Relaxed crystal structures

Li2TlBi (Fm-3m), relaxed in r2SCAN+rVV10:
{"group": "Fm-3m", "cell": {"a": 7.104}, "sites": [["Li", "8c", 0.25, 0.25, 0.25], ["Tl", "4a", 0, 0, 0], ["Bi", "4b", 0.5, 0.5, 0.5]]}

Na2TlBi (Fm-3m), relaxed in r2SCAN+rVV10:
{"group": "Fm-3m", "cell": {"a": 7.586}, "sites": [["Na", "8c", 0.25, 0.25, 0.25], ["Tl", "4a", 0, 0, 0], ["Bi", "4b", 0.5, 0.5, 0.5]]}

Li3Bi (Fm-3m), relaxed in r2SCAN+rVV10:
{"group": "Fm-3m", "cell": {"a": 6.674}, "sites": [["Li", "8c", 0.25, 0.25, 0.25], ["Li", "4a", 0, 0, 0], ["Bi", "4b", 0.5, 0.5, 0.5]]}

LiBa2Bi (Fm-3m), relaxed in r2SCAN+rVV10:
{"group": "Fm-3m", "cell": {"a": 8.507}, "sites": [["Ba", "8c", 0.25, 0.25, 0.25], ["Li", "4a", 0, 0, 0], ["Bi", "4b", 0.5, 0.5, 0.5]]}

Ba2CuBi (Fm-3m), relaxed in r2SCAN+rVV10:
{"group": "Fm-3m", "cell": {"a": 8.267}, "sites": [["Ba", "8c", 0.25, 0.25, 0.25], ["Cu", "4a", 0, 0, 0], ["Bi", "4b", 0.5, 0.5, 0.5]]}

Sr2CuBi (Fm-3m), relaxed in r2SCAN+rVV10:
{"group": "Fm-3m", "cell": {"a": 7.887}, "sites": [["Sr", "8c", 0.25, 0.25, 0.25], ["Cu", "4a", 0, 0, 0], ["Bi", "4b", 0.5, 0.5, 0.5]]}

Na2InBi (Fm-3m), relaxed in r2SCAN+rVV10:
{"group": "Fm-3m", "cell": {"a": 7.547}, "sites": [["Na", "8c", 0.25, 0.25, 0.25], ["In", "4a", 0, 0, 0], ["Bi", "4b", 0.5, 0.5, 0.5]]}

Cs3Bi (Fm-3m), relaxed in r2SCAN+rVV10:
{"group": "Fm-3m", "cell": {"a": 9.218}, "sites": [["Cs", "8c", 0.25, 0.25, 0.25], ["Cs", "4a", 0, 0, 0], ["Bi", "4b", 0.5, 0.5, 0.5]]}
